Relaxed surfaces of SbKFe2O6 (R-3)

Miller indices refer to the conventional cell with roughly a = 5.3 Å, c = 19.2 Å. A slab's termination, or an adsorbate's site, needn't be the most stable one. Unless it was free, the lattice is the bulk crystal's, which may come from another functional.

A (0001) slab (8 Fe, 4 K, 24 O and 4 Sb atoms), relaxed in r2SCAN+U:
40
Lattice="5.2558 0 0 -0.0039 9.1352 0 0 0 28.4168" pbc="T T F"
K 2.687 7.585 8.097
O 4.439 1.417 9.94
O 1.789 3.083 9.929
O 4.356 4.57 9.953
O 1.832 6.084 10.007
O 4.399 7.631 10.012
O 1.744 9.034 10.005
Fe 2.649 1.511 10.816
Fe 0.024 3.014 10.934
Fe 0.026 6.057 10.891
Sb 2.653 4.54 10.987
Sb 0.023 9.112 11.027
Fe 2.65 7.584 11.287
O 0.917 1.477 11.968
O 3.51 3.026 11.953
O 0.928 4.553 11.976
O 3.567 0.017 12.05
O 3.532 5.992 12.064
O 0.836 7.613 12.08
K 2.644 1.605 14.174
K 0.044 5.944 14.243
O 1.848 9.072 16.337
O 4.412 1.557 16.353
O 1.76 2.996 16.441
O 1.771 6.072 16.449
O 4.377 7.532 16.366
O 4.434 4.523 16.464
Fe 0.035 9.1 17.13
Sb 0.035 3.009 17.43
Sb 2.662 7.573 17.389
Fe 2.662 1.492 17.525
Fe 2.664 4.535 17.482
Fe 0.039 6.038 17.601
O 0.856 1.465 18.41
O 0.94 7.65 18.412
O 3.541 9.053 18.405
O 3.588 2.979 18.464
O 0.899 4.466 18.488
O 3.505 6.132 18.477
K -0.002 9.099 20.32

A (0001) slab (8 Fe, 4 K, 24 O and 4 Sb atoms, net moment 0.8 μB), relaxed in r2SCAN+U with the first 14 atoms held:
40
Lattice="5.2558 0 0 -0.0039 9.1352 0 0 0 26.2251" pbc="T T F"
Fe 0.016 3.03 10.836
Fe 2.642 7.598 10.836
Sb 2.645 1.504 10.994
Sb 0.016 6.072 10.994
Fe 2.645 4.546 11.152
Fe 0.015 9.114 11.152
O 0.928 1.54 12.012
O 3.534 2.973 12.017
O 0.842 4.567 12.016
O 3.554 6.107 12.012
O 0.904 7.541 12.017
O 3.468 9.134 12.016
K 0.021 3.022 14.208
K 2.647 7.59 14.208
K 2.629 4.551 8.038
K 0.008 9.122 8.033
O 1.761 0.026 9.929
O 4.341 1.437 9.922
O 1.854 2.995 9.915
O 4.38 4.647 9.906
O 1.717 6.062 9.923
O 4.441 7.574 9.932
O 4.432 1.484 16.268
O 1.769 3.05 16.268
O 4.394 4.552 16.28
O 1.802 6.051 16.268
O 4.395 7.617 16.265
O 1.763 9.115 16.278
Fe 2.654 1.493 17.277
Sb 2.646 4.542 17.265
Fe 0.024 6.06 17.277
Sb 0.016 9.11 17.263
Fe 0.042 3.008 17.513
Fe 2.667 7.577 17.511
O 0.909 1.427 18.289
O 3.474 3.019 18.26
O 0.938 4.562 18.282
O 3.536 5.997 18.288
O 0.842 7.584 18.258
O 3.564 9.128 18.281
